Relaxed structures from a DFT study of interstitial H in amorphous Ga-Zn oxide (Ga:Zn = 2:1)

They can include metastable forms and reference structures, such as a clean host or a free molecule. Learned potentials proposed many of the starting structures, and made any amorphous part.

A periodic cell (Ga48HO96Zn24, charge +1), relaxed in r2SCAN:
169
Lattice="12.7984 0 0 0 12.7984 0 0 0 12.7984" pbc="T T T"
O 7.705 9.343 0.039
O 0.494 0.428 0.07
Ga 6.587 0.423 0.052
Ga 8.259 3.271 0.102
Ga 12.598 4.731 0.125
O 10.42 1.459 0.396
O 6.614 4.245 0.458
O 5.378 11.171 0.738
Zn 12.607 7.919 0.817
Zn 9.309 8.615 0.791
Ga 9.774 12.541 0.762
O 9.063 6.643 0.91
Ga 3.484 1.437 1
O 9.742 4.058 1.008
O 5.361 1.441 1.147
Ga 4.607 7.552 1.053
O 12.417 3.157 1.212
Zn 3.03 4.648 1.179
Zn 7.229 5.975 1.223
O 7.921 12.642 1.226
Ga 6.607 9.967 1.427
O 12.117 6.038 1.498
O 2.51 2.842 1.677
O 10.949 8.934 1.655
Ga 10.725 2.693 1.761
Ga 5.993 3.059 1.804
O 2.827 12.77 1.847
Zn 0.938 12.538 1.912
O 3.889 6.189 2.035
O 7.742 2.656 2.144
Zn 10.315 5.614 2.123
O 5.705 8.533 2.217
O 1.099 7.85 2.28
Zn 4.109 11.501 2.253
O 10.72 12.126 2.272
O 0.54 10.692 2.442
Ga 11.505 10.533 2.541
Ga 0.951 2.801 2.634
O 7.654 10.534 2.848
O 3.478 9.797 2.949
Ga 7.222 12.335 2.944
O 0.251 1.172 2.956
O 4.813 3.784 2.983
O 6.717 5.851 3.035
Ga 0.455 6.303 3.136
Ga 1.685 9.382 3.087
O 0.537 4.42 3.416
O 10.321 2.274 3.478
O 5.448 12.276 3.463
Ga 4.927 5.712 3.558
Zn 10.469 8.184 3.624
Ga 8.513 2.345 3.747
O 9.611 5.3 3.894
Ga 4.814 8.965 3.922
O 8.611 8.045 3.995
Zn 11.552 0.839 4.065
O 8.04 0.597 4.161
Ga 8.046 6.326 4.185
O 11.792 6.938 4.166
O 11.048 9.908 4.218
Ga 4.062 3.208 4.626
O 4.654 7.301 4.643
Zn 7.721 9.611 4.619
O 2.252 2.945 4.694
O 1.561 6.264 4.728
O 1.756 9.236 4.929
O 2.77 12.472 4.996
Ga 4.577 12.786 4.991
O 5.139 1.799 5.143
O 5.838 9.88 5.128
O 7.766 3.228 5.206
O 4.424 4.906 5.241
Ga 10.936 5.665 5.177
Ga 1.15 4.467 5.27
H 7.698 4.234 5.41
O 12.685 1.417 5.635
O 10.605 12.331 5.634
Zn 1.784 1.225 5.657
Zn 8.639 12.488 5.73
O 7.488 5.709 5.779
Zn 2.01 10.937 5.838
O 12.093 4.473 5.897
Ga 1.455 7.715 5.853
Ga 11.212 10.559 5.887
Ga 6.655 2.2 6.295
Ga 4.237 6.439 6.288
O 8.006 10.709 6.34
O 0.102 10.771 6.508
O 10.132 6.62 6.599
O 5.107 12.337 6.699
Ga 11.619 0.589 6.813
Ga 6.055 10.752 6.86
O 7.772 0.902 6.965
O 1.839 4.605 7.048
O 2.799 7.262 7.077
Ga 8.4 6.261 7.231
O 0.15 7.547 7.167
O 10.375 9.587 7.224
O 2.729 1.688 7.381
O 10.458 1.87 7.4
Zn 11.479 3.478 7.369
Ga 11.203 7.922 7.472
O 5.658 2.929 7.598
O 5.419 6.357 7.716
Zn 4.551 1.229 7.772
O 5.018 9.36 7.76
O 2.358 10.816 7.83
Ga 2.07 3.186 8.149
Zn 1.439 6.233 8.114
O 7.896 7.819 8.21
Ga 8.728 10.724 8.172
O 12.631 12.777 8.185
Ga 9.04 1.118 8.301
Ga 0.585 11.086 8.265
O 8.042 4.97 8.437
Zn 6.035 4.624 8.458
Ga 6.005 7.931 8.459
O 6.88 11.219 8.559
O 0.241 2.885 8.696
O 9.711 12.225 8.697
Ga 3.606 9.992 8.848
O 10.768 4.33 9.039
O 10.893 7.573 9.253
Ga 0.21 1.191 9.49
O 8.403 2.286 9.496
O 5.23 0.983 9.642
Ga 9.042 3.996 9.599
Ga 9.186 8.098 9.618
O 2.787 3.432 9.839
O 0.744 5.643 9.82
O 8.942 9.878 9.837
O 12.758 10.586 9.907
Ga 5.844 12.019 9.856
Ga 12.326 4.224 9.971
O 2.603 8.805 9.96
O 1.801 0.6 10.1
O 5.636 8.146 10.242
O 4.384 10.969 10.216
Zn 6.608 2.298 10.302
O 6.055 4.152 10.323
Zn 3.51 1.727 10.432
Zn 10.915 11.86 10.366
Zn 12.305 7.078 10.547
O 11.612 0.877 10.618
O 3.845 6.014 10.824
Ga 3.888 7.802 10.887
Ga 1.167 9.663 11.002
Ga 2.577 4.707 11.182
O 8.728 7.26 11.158
O 8.817 4.363 11.402
Zn 8.282 10.803 11.445
O 6.831 12.07 11.398
O 12.583 3.307 11.521
Zn 6.944 7.897 11.628
O 11.421 5.719 11.705
Ga 5.364 4.931 11.798
O 0.207 8.344 11.804
Ga 1.858 12.662 11.787
Ga 9.629 5.871 12.045
O 2.112 10.864 12.024
O 3.465 0.763 12.094
O 7.418 1.879 12.07
O 9.97 11.487 12.074
Zn 4.086 10.592 12.156
Ga 12.063 1.652 12.259
O 3.935 3.923 12.381
O 3.89 8.607 12.553
O 1.562 5.2 12.66
O 5.888 6.646 12.717

A periodic cell (Ga48HO96Zn24, charge +1), relaxed in HSE06:
169
Lattice="12.7984 0 0 0 12.7984 0 0 0 12.7984" pbc="T T T"
Ga 6.604 0.45 0.048
O 7.698 9.341 0.043
O 0.494 0.439 0.081
Ga 8.257 3.287 0.087
Ga 12.59 4.731 0.119
O 10.421 1.446 0.39
O 6.619 4.245 0.459
O 5.355 11.137 0.747
Ga 9.767 12.529 0.741
Zn 12.611 7.918 0.822
Zn 9.309 8.605 0.781
O 9.06 6.636 0.894
Ga 3.483 1.428 1.007
O 9.732 4.043 1.006
O 5.361 1.448 1.129
Ga 4.609 7.542 1.051
O 12.401 3.159 1.212
Zn 3.029 4.646 1.183
Zn 7.228 5.971 1.228
O 7.914 12.636 1.22
Ga 6.595 9.957 1.426
O 12.124 6.03 1.498
Ga 10.711 2.676 1.747
O 2.521 2.837 1.688
O 10.945 8.927 1.655
Ga 5.995 3.058 1.799
Zn 0.932 12.543 1.929
O 2.824 12.767 1.85
O 3.898 6.185 2.037
O 7.735 2.648 2.142
Zn 10.317 5.605 2.104
O 5.691 8.528 2.216
O 10.716 12.095 2.223
O 1.102 7.847 2.288
Zn 4.105 11.497 2.261
O 0.541 10.685 2.437
Ga 11.508 10.526 2.527
Ga 0.944 2.811 2.603
O 7.63 10.529 2.847
Ga 7.215 12.327 2.935
O 0.264 1.188 2.976
O 4.831 3.785 2.987
O 6.721 5.871 3.042
O 3.471 9.797 2.973
Ga 0.454 6.303 3.138
Ga 1.68 9.38 3.093
O 0.576 4.425 3.403
O 10.311 2.275 3.466
O 5.446 12.291 3.461
Ga 4.935 5.717 3.558
Zn 10.474 8.202 3.644
Ga 8.506 2.326 3.737
O 9.621 5.314 3.882
Ga 4.812 8.963 3.923
O 8.617 8.043 4.028
O 8.045 0.58 4.147
Zn 11.59 0.938 4.127
Ga 8.057 6.324 4.189
O 11.788 6.933 4.158
O 11.068 9.921 4.213
Ga 4.072 3.219 4.625
O 4.654 7.303 4.642
Zn 7.708 9.607 4.624
O 2.271 2.958 4.724
O 1.548 6.265 4.735
O 1.737 9.238 4.931
Ga 4.58 0 4.986
O 2.778 12.482 5.014
O 5.141 1.809 5.147
O 5.829 9.877 5.132
O 7.774 3.22 5.192
O 4.429 4.915 5.234
Ga 10.941 5.663 5.17
Ga 1.155 4.467 5.268
H 7.718 4.222 5.4
Zn 1.807 1.242 5.677
O 12.701 1.423 5.695
O 10.615 12.33 5.652
Zn 8.652 12.487 5.724
O 7.518 5.686 5.776
Zn 2.015 10.937 5.843
O 12.09 4.456 5.872
Ga 1.457 7.715 5.852
Ga 11.227 10.56 5.884
Ga 6.666 2.203 6.285
Ga 4.239 6.444 6.282
O 7.994 10.716 6.356
O 0.108 10.8 6.514
O 10.144 6.604 6.601
O 5.117 12.349 6.685
Ga 11.624 0.566 6.84
O 7.789 0.914 6.949
Ga 6.046 10.762 6.86
O 1.821 4.6 7.056
O 2.799 7.255 7.066
Ga 8.412 6.252 7.228
O 0.149 7.55 7.158
O 10.389 9.574 7.197
O 2.735 1.698 7.414
O 10.47 1.859 7.406
Zn 11.493 3.467 7.363
Ga 11.204 7.92 7.464
O 5.683 2.926 7.594
O 5.422 6.362 7.704
Zn 4.564 1.239 7.765
O 5.03 9.367 7.772
O 2.364 10.805 7.837
Zn 1.421 6.232 8.103
Ga 2.066 3.194 8.163
O 7.895 7.804 8.201
Ga 8.688 10.756 8.181
O 12.62 12.758 8.216
Ga 9.04 1.129 8.291
Ga 0.595 11.077 8.272
O 8.053 4.976 8.443
Zn 6.049 4.628 8.454
Ga 6.008 7.926 8.452
O 6.855 11.256 8.56
O 0.244 2.876 8.709
O 9.693 12.233 8.699
Ga 3.611 9.989 8.855
O 10.774 4.318 9.036
O 10.885 7.588 9.244
Ga 0.214 1.186 9.497
O 8.407 2.293 9.486
O 5.218 0.992 9.648
Ga 9.051 3.997 9.594
Ga 9.18 8.107 9.599
O 0.716 5.647 9.807
O 8.894 9.877 9.817
O 2.77 3.429 9.856
O 12.77 10.561 9.901
Ga 5.825 12.033 9.869
Ga 12.329 4.217 9.968
O 2.615 8.804 9.967
O 1.791 0.586 10.116
O 5.634 8.13 10.233
O 4.385 10.964 10.219
Zn 6.611 2.308 10.289
O 6.054 4.161 10.324
Zn 3.489 1.708 10.427
Zn 10.902 11.874 10.36
Zn 12.294 7.079 10.546
O 11.622 0.873 10.625
O 3.843 6.008 10.829
Ga 3.893 7.792 10.883
Ga 1.169 9.654 11.004
O 8.733 7.278 11.146
Ga 2.596 4.694 11.199
O 8.822 4.376 11.393
Zn 8.257 10.802 11.443
O 6.808 12.08 11.409
O 12.553 3.31 11.525
Zn 6.943 7.893 11.624
O 11.412 5.729 11.714
Ga 5.37 4.936 11.797
O 0.211 8.339 11.804
Ga 1.849 12.657 11.804
Ga 9.623 5.886 12.026
O 2.103 10.861 12.022
O 9.947 11.488 12.049
O 3.44 0.773 12.103
O 7.428 1.893 12.06
Zn 4.074 10.572 12.157
Ga 12.06 1.649 12.26
O 3.949 3.935 12.392
O 3.889 8.584 12.548
O 1.559 5.173 12.656
O 5.891 6.642 12.716

A periodic cell (Ga48HO96Zn24, charge +1), relaxed in r2SCAN:
169
Lattice="12.7984 0 0 0 12.7984 0 0 0 12.7984" pbc="T T T"
O 0.542 0.447 0.033
Ga 6.606 0.432 0.048
O 7.71 9.352 0.021
Ga 8.253 3.259 0.131
Ga 12.596 4.734 0.121
O 10.44 1.467 0.365
O 6.599 4.232 0.504
O 5.394 11.159 0.715
Zn 12.608 7.919 0.812
Zn 9.317 8.601 0.759
Ga 9.799 12.554 0.767
O 9.054 6.639 0.949
Ga 3.514 1.459 0.954
O 9.765 4.096 0.993
Ga 4.594 7.526 1.042
O 5.384 1.451 1.134
O 12.449 3.148 1.197
Zn 2.998 4.643 1.157
O 7.934 12.588 1.193
Zn 7.225 5.98 1.284
Ga 6.601 9.935 1.407
O 12.104 6.035 1.5
O 10.956 8.936 1.631
Ga 10.743 2.716 1.717
O 2.535 2.837 1.675
O 2.855 12.753 1.736
Ga 6.042 3.032 1.878
Zn 0.967 12.529 1.871
O 7.809 2.557 2.033
O 3.904 6.143 2.024
Zn 10.298 5.628 2.184
O 5.696 8.503 2.196
Zn 4.133 11.513 2.23
O 1.113 7.844 2.267
O 10.774 12.14 2.266
O 0.552 10.689 2.429
Ga 11.516 10.518 2.532
Ga 0.968 2.797 2.62
O 7.645 10.477 2.833
O 3.492 9.82 2.939
Ga 7.258 12.278 2.923
O 0.354 1.143 2.986
O 4.851 3.717 3.065
O 6.703 5.804 3.084
Ga 0.446 6.303 3.128
Ga 1.701 9.379 3.067
O 10.368 2.243 3.411
O 0.559 4.418 3.402
O 5.469 12.335 3.437
Ga 4.913 5.691 3.579
Zn 10.428 8.166 3.609
Ga 8.556 2.294 3.699
Ga 4.817 8.951 3.898
Zn 11.566 0.805 3.99
O 9.606 5.28 3.956
O 8.591 7.945 3.966
O 8.142 0.504 4.098
O 11.778 6.937 4.148
O 11.034 9.89 4.202
Ga 8.005 6.201 4.303
O 4.603 7.306 4.629
Zn 7.736 9.513 4.596
O 2.266 2.961 4.706
Ga 4.08 3.209 4.715
O 1.546 6.276 4.719
O 1.775 9.239 4.909
O 7.745 3.245 4.956
O 2.774 12.489 4.968
Ga 4.587 12.782 4.963
O 5.864 9.851 5.089
Ga 10.938 5.683 5.201
Ga 1.158 4.482 5.261
O 4.391 4.94 5.27
O 5.069 1.785 5.388
Zn 1.732 1.228 5.554
O 12.643 1.414 5.6
O 10.577 12.308 5.642
Zn 8.601 12.477 5.742
Ga 1.46 7.725 5.842
Zn 2.013 10.943 5.806
O 12.109 4.495 5.903
O 7.285 6.095 5.937
Ga 11.207 10.554 5.868
Ga 6.793 2.295 6.138
Ga 4.275 6.497 6.317
O 8.017 10.677 6.323
H 6.368 4.433 6.519
O 0.109 10.745 6.477
O 10.144 6.655 6.619
O 5.037 12.176 6.651
Ga 11.586 0.588 6.785
Ga 6.09 10.675 6.825
O 7.677 0.916 6.968
O 1.844 4.61 7.042
O 6.122 3.71 7.14
O 2.794 7.283 7.07
O 0.161 7.56 7.167
O 10.391 9.611 7.243
O 2.698 1.685 7.335
Zn 11.477 3.469 7.342
Ga 8.406 6.427 7.279
O 10.429 1.881 7.359
Ga 11.223 7.946 7.496
Zn 4.285 0.789 7.728
O 4.997 9.372 7.745
O 5.343 6.471 7.844
O 2.371 10.887 7.812
Ga 2.062 3.186 8.129
Zn 1.452 6.241 8.105
O 12.618 12.771 8.145
Ga 8.755 10.699 8.162
Ga 0.576 11.08 8.233
Ga 9.002 1.157 8.257
O 7.923 8.014 8.261
Ga 6.037 8.033 8.502
O 6.894 11.169 8.541
O 0.243 2.871 8.676
Zn 6.114 4.905 8.704
O 8.102 5.322 8.687
O 9.665 12.268 8.672
Ga 3.596 10.018 8.828
O 10.786 4.322 9.023
O 10.915 7.592 9.273
O 8.345 2.411 9.363
O 5.247 1.013 9.45
Ga 0.219 1.168 9.458
Ga 9.06 4.081 9.607
Ga 9.228 8.152 9.686
O 2.81 3.466 9.795
O 0.774 5.629 9.823
Ga 5.869 12.032 9.805
O 2.625 8.82 9.944
O 9.055 9.952 9.876
O 12.776 10.573 9.875
Ga 12.343 4.211 9.953
O 1.834 0.627 10.059
O 4.383 11.023 10.177
Zn 6.641 2.274 10.305
O 5.657 8.206 10.286
Zn 10.852 11.868 10.341
Zn 3.551 1.792 10.403
O 5.997 4.09 10.376
O 11.623 0.86 10.59
Zn 12.32 7.07 10.56
O 3.869 6.024 10.841
Ga 3.903 7.814 10.88
Ga 1.177 9.672 10.985
Ga 2.564 4.738 11.148
O 8.791 7.313 11.232
O 8.796 4.37 11.422
O 6.825 12.108 11.358
O 12.59 3.305 11.507
Zn 8.277 10.831 11.464
Zn 6.967 7.875 11.65
O 11.421 5.713 11.702
Ga 1.911 12.684 11.748
O 0.238 8.345 11.799
Ga 5.356 4.904 11.869
O 3.526 0.796 12.032
O 7.452 1.867 12.033
O 2.138 10.883 11.984
Ga 9.636 5.852 12.099
Zn 4.104 10.592 12.129
O 9.977 11.505 12.08
Ga 12.083 1.641 12.226
O 3.895 3.904 12.36
O 1.555 5.218 12.642
O 3.883 8.603 12.554
O 5.901 6.626 12.73

A periodic cell (Ga48HO96Zn24, charge +1), relaxed in HSE06:
169
Lattice="12.7984 0 0 0 12.7984 0 0 0 12.7984" pbc="T T T"
O 0.538 0.442 0.047
Ga 6.617 0.464 0.039
O 7.703 9.333 0.04
Ga 8.266 3.262 0.125
Ga 12.611 4.745 0.117
O 10.444 1.468 0.378
O 6.615 4.224 0.498
O 5.368 11.108 0.729
Zn 12.626 7.917 0.817
Zn 9.32 8.58 0.765
Ga 9.769 12.568 0.772
O 9.058 6.624 0.939
Ga 3.504 1.445 0.957
O 9.764 4.08 1.009
Ga 4.603 7.508 1.04
O 5.377 1.458 1.106
O 12.447 3.134 1.188
Zn 3.014 4.634 1.168
O 7.907 12.588 1.193
Zn 7.233 5.961 1.29
Ga 6.585 9.914 1.416
O 12.118 6.022 1.501
O 10.957 8.927 1.633
Ga 10.743 2.708 1.726
O 2.541 2.829 1.687
O 2.845 12.758 1.761
Ga 6.042 3.027 1.859
Zn 0.954 12.538 1.901
O 7.803 2.533 2.006
O 3.915 6.139 2.03
Zn 10.309 5.618 2.175
O 5.681 8.489 2.204
Zn 4.119 11.502 2.226
O 10.758 12.104 2.216
O 1.12 7.839 2.28
O 0.549 10.685 2.433
Ga 11.515 10.513 2.52
Ga 0.973 2.803 2.618
O 7.622 10.471 2.832
Ga 7.235 12.265 2.913
O 0.346 1.164 3.018
O 3.484 9.817 2.966
O 4.865 3.721 3.05
O 6.714 5.819 3.091
Ga 0.446 6.303 3.131
Ga 1.694 9.378 3.074
O 10.36 2.244 3.417
O 0.569 4.419 3.396
O 5.458 12.347 3.424
Ga 4.927 5.7 3.578
Zn 10.436 8.186 3.639
Ga 8.546 2.265 3.667
Ga 4.813 8.945 3.902
O 9.625 5.296 3.955
O 8.601 7.943 4
O 8.144 0.483 4.071
Zn 11.602 0.912 4.097
O 11.78 6.935 4.142
O 11.044 9.911 4.202
Ga 8.021 6.195 4.307
O 4.619 7.305 4.637
Zn 7.726 9.511 4.598
O 2.262 2.97 4.713
Ga 4.068 3.226 4.685
O 1.535 6.271 4.724
Ga 4.579 0.003 4.943
O 7.725 3.243 4.886
O 1.753 9.239 4.912
O 2.775 12.507 4.966
O 5.859 9.85 5.087
O 4.377 4.946 5.249
Ga 10.949 5.691 5.205
Ga 1.154 4.484 5.264
O 5.049 1.805 5.364
Zn 1.757 1.244 5.585
O 12.667 1.413 5.702
O 10.581 12.32 5.668
Zn 8.605 12.479 5.723
Ga 1.464 7.721 5.838
Zn 2.028 10.947 5.793
O 12.105 4.483 5.89
O 7.328 6.049 5.946
Ga 11.228 10.569 5.865
Ga 6.766 2.329 6.078
Ga 4.275 6.49 6.313
O 8.005 10.691 6.337
H 6.47 4.479 6.511
O 0.124 10.83 6.459
O 10.166 6.661 6.624
O 5.043 12.194 6.618
Ga 11.59 0.55 6.846
Ga 6.074 10.687 6.814
O 7.656 0.956 6.902
O 6.168 3.749 7.098
O 1.828 4.599 7.05
O 2.795 7.27 7.056
O 0.16 7.569 7.152
O 10.41 9.624 7.228
O 10.431 1.874 7.347
Zn 11.498 3.452 7.343
Ga 8.437 6.424 7.283
O 2.706 1.692 7.367
Ga 11.233 7.968 7.5
Zn 4.292 0.777 7.721
O 5.023 9.37 7.745
O 5.353 6.471 7.827
O 2.412 10.887 7.785
Ga 2.057 3.188 8.146
Zn 1.437 6.243 8.094
Ga 8.948 1.222 8.185
O 7.935 8.005 8.245
Ga 8.699 10.731 8.169
Ga 0.613 11.052 8.228
O 12.536 12.705 8.248
Ga 6.057 8.024 8.485
O 6.853 11.218 8.527
O 0.247 2.849 8.691
Zn 6.136 4.904 8.687
O 8.124 5.331 8.693
O 9.559 12.331 8.669
Ga 3.607 9.999 8.816
O 10.797 4.297 9.028
O 8.334 2.434 9.347
O 10.905 7.61 9.269
O 5.224 1.014 9.459
Ga 0.209 1.154 9.483
Ga 9.072 4.088 9.612
Ga 9.227 8.174 9.674
O 2.791 3.448 9.818
O 0.749 5.636 9.804
O 0.112 10.373 9.795
Ga 5.839 12.04 9.815
O 2.699 8.773 9.933
O 8.964 9.959 9.858
Ga 12.354 4.207 9.955
O 1.807 0.588 10.08
O 4.378 11.003 10.171
Zn 6.636 2.285 10.296
O 5.698 8.17 10.272
Zn 3.512 1.749 10.398
O 6.006 4.099 10.367
Zn 10.56 12.173 10.366
O 11.611 0.955 10.628
Zn 12.316 7.082 10.556
O 3.894 5.992 10.852
Ga 3.956 7.777 10.869
Ga 1.248 9.6 10.976
Ga 2.595 4.71 11.175
O 8.816 7.332 11.228
O 8.817 4.376 11.425
O 6.779 12.116 11.373
O 12.615 3.328 11.518
Zn 8.204 10.797 11.482
O 11.427 5.721 11.713
Zn 6.986 7.848 11.654
O 0.296 8.297 11.814
Ga 1.893 12.643 11.769
Ga 5.369 4.896 11.865
O 3.486 0.786 12.044
O 7.473 1.875 12.016
O 2.147 10.85 11.994
Ga 9.646 5.865 12.086
Zn 4.106 10.559 12.122
O 9.874 11.57 12.052
Ga 12.112 1.681 12.278
O 3.921 3.894 12.378
O 3.908 8.565 12.538
O 1.576 5.199 12.648
O 5.914 6.611 12.735

A periodic cell (Ga48HO96Zn24, charge -1), relaxed in r2SCAN:
169
Lattice="12.7984 0 0 0 12.7984 0 0 0 12.7984" pbc="T T T"
Ga 6.655 0.448 0.073
Ga 12.525 4.788 0.137
O 7.673 9.352 0.079
Ga 8.296 3.26 0.177
O 5.876 6.795 0.164
O 10.461 1.46 0.436
O 6.64 4.239 0.471
O 5.314 11.087 0.738
Zn 12.561 7.922 0.844
Ga 9.795 12.556 0.815
Ga 3.498 1.476 0.933
Zn 9.248 8.583 0.851
O 9.774 4.084 1.021
O 9.022 6.62 1.012
O 5.383 1.501 1.07
Zn 3.003 4.764 1.091
Ga 4.504 7.572 1.126
O 12.444 3.247 1.242
Zn 7.171 6.034 1.348
O 7.935 12.599 1.255
Ga 6.557 9.921 1.462
O 2.571 2.924 1.58
O 12.073 6.063 1.579
O 10.914 8.958 1.674
O 2.863 12.755 1.659
Ga 10.778 2.726 1.773
Zn 0.965 12.534 1.757
Ga 6.033 3.07 1.884
O 7.782 2.615 2.129
O 3.792 6.212 2.135
Zn 10.271 5.629 2.23
O 1.04 7.876 2.333
O 5.596 8.562 2.3
Zn 4.087 11.499 2.268
O 10.769 12.149 2.336
O 0.535 10.729 2.453
Ga 1.016 2.86 2.581
Ga 11.507 10.513 2.591
O 0.352 1.2 2.816
O 7.625 10.478 2.874
O 4.806 3.757 3.019
O 3.411 9.843 3.018
Ga 7.23 12.275 2.974
O 6.677 5.769 3.139
Ga 0.431 6.317 3.201
Ga 1.631 9.393 3.156
O 0.639 4.447 3.436
O 5.441 12.282 3.446
O 10.345 2.234 3.452
Ga 4.874 5.706 3.608
Zn 10.429 8.159 3.652
Zn 11.603 0.749 3.844
Ga 8.53 2.328 3.803
O 8.567 7.982 3.871
O 9.561 5.284 4.004
Ga 4.732 8.968 3.983
O 8.113 0.52 4.131
O 11.741 6.91 4.23
Ga 7.98 6.259 4.326
O 11.104 9.846 4.26
Zn 7.665 9.481 4.638
O 2.272 2.949 4.731
Ga 4.092 3.185 4.691
O 4.581 7.3 4.684
O 1.52 6.297 4.803
O 1.725 9.21 4.989
O 2.784 12.438 4.965
Ga 4.597 12.749 5.016
O 5.146 1.754 5.142
O 7.783 3.277 5.124
O 5.801 9.869 5.15
Ga 1.2 4.499 5.333
O 4.407 4.901 5.289
Ga 10.903 5.642 5.263
O 12.7 1.189 5.442
Zn 1.806 1.208 5.63
O 10.507 12.202 5.682
Zn 1.972 10.938 5.849
Zn 8.558 12.427 5.753
O 12.11 4.433 5.885
O 7.228 6.41 5.93
Ga 1.427 7.705 5.979
Ga 11.197 10.488 5.953
Ga 6.739 2.307 6.215
Ga 4.311 6.444 6.352
O 7.971 10.628 6.362
O 0.086 10.715 6.569
Ga 11.576 0.549 6.665
O 10.09 6.537 6.72
O 5.098 12.262 6.717
Ga 6.041 10.677 6.898
O 7.73 0.898 6.97
O 1.865 4.623 7.132
O 2.857 7.301 7.1
O 2.752 1.685 7.346
O 10.451 1.866 7.253
Ga 8.3 6.314 7.34
O 0.15 7.554 7.289
O 10.323 9.506 7.264
Zn 11.452 3.472 7.353
O 5.64 2.911 7.514
Ga 11.197 7.857 7.56
Zn 4.589 1.193 7.762
O 4.974 9.322 7.819
O 2.357 10.898 7.822
O 5.34 6.278 7.897
O 12.511 12.784 8.1
Ga 9.08 1.099 8.211
Ga 2.068 3.142 8.171
Ga 8.735 10.674 8.19
Ga 0.594 11.172 8.307
Zn 1.837 6.26 8.409
O 7.829 7.815 8.44
O 7.943 4.933 8.482
Zn 5.96 4.486 8.557
Ga 5.919 7.883 8.594
O 6.884 11.097 8.605
O 0.204 2.843 8.668
O 9.676 12.21 8.688
Ga 3.571 10.064 8.868
O 10.746 4.34 9.004
O 10.848 7.551 9.339
Ga 0.145 1.134 9.437
O 8.561 2.263 9.478
O 5.349 0.888 9.575
Ga 9.053 4.017 9.607
Ga 9.178 8.136 9.75
O 1.687 0.348 9.882
O 2.643 3.453 9.895
Ga 12.309 4.167 9.923
O 0.625 5.618 9.858
O 9.034 9.934 9.914
O 12.655 10.639 9.912
Ga 5.864 11.941 9.886
O 2.479 9 9.983
O 3.165 6.303 10.077
Zn 6.841 2.012 10.256
O 5.632 3.532 10.322
O 5.471 8.201 10.349
O 4.375 10.965 10.273
Zn 10.889 11.808 10.35
O 11.528 0.879 10.566
Zn 4.064 2.285 10.558
Zn 12.294 7.091 10.602
H 6.444 5.861 10.742
Ga 3.685 7.835 10.852
Ga 2.448 4.923 11.056
Ga 1.08 9.795 11.052
O 8.717 7.342 11.31
O 8.767 4.379 11.412
O 6.858 12.079 11.431
O 12.401 3.349 11.536
Zn 8.301 10.787 11.538
Ga 1.947 0.006 11.625
Ga 5.679 4.868 11.687
Zn 6.845 7.825 11.667
O 11.352 5.829 11.814
O 0.171 8.417 11.84
O 3.422 1.104 11.939
O 2.085 10.995 12.046
O 7.574 1.84 12.087
Ga 9.565 5.882 12.13
O 9.995 11.507 12.134
Ga 12.027 1.639 12.186
O 3.957 4.536 12.2
Zn 4.002 10.508 12.189
O 1.483 5.252 12.63
O 3.668 8.508 12.578
O 0.558 0.517 12.749
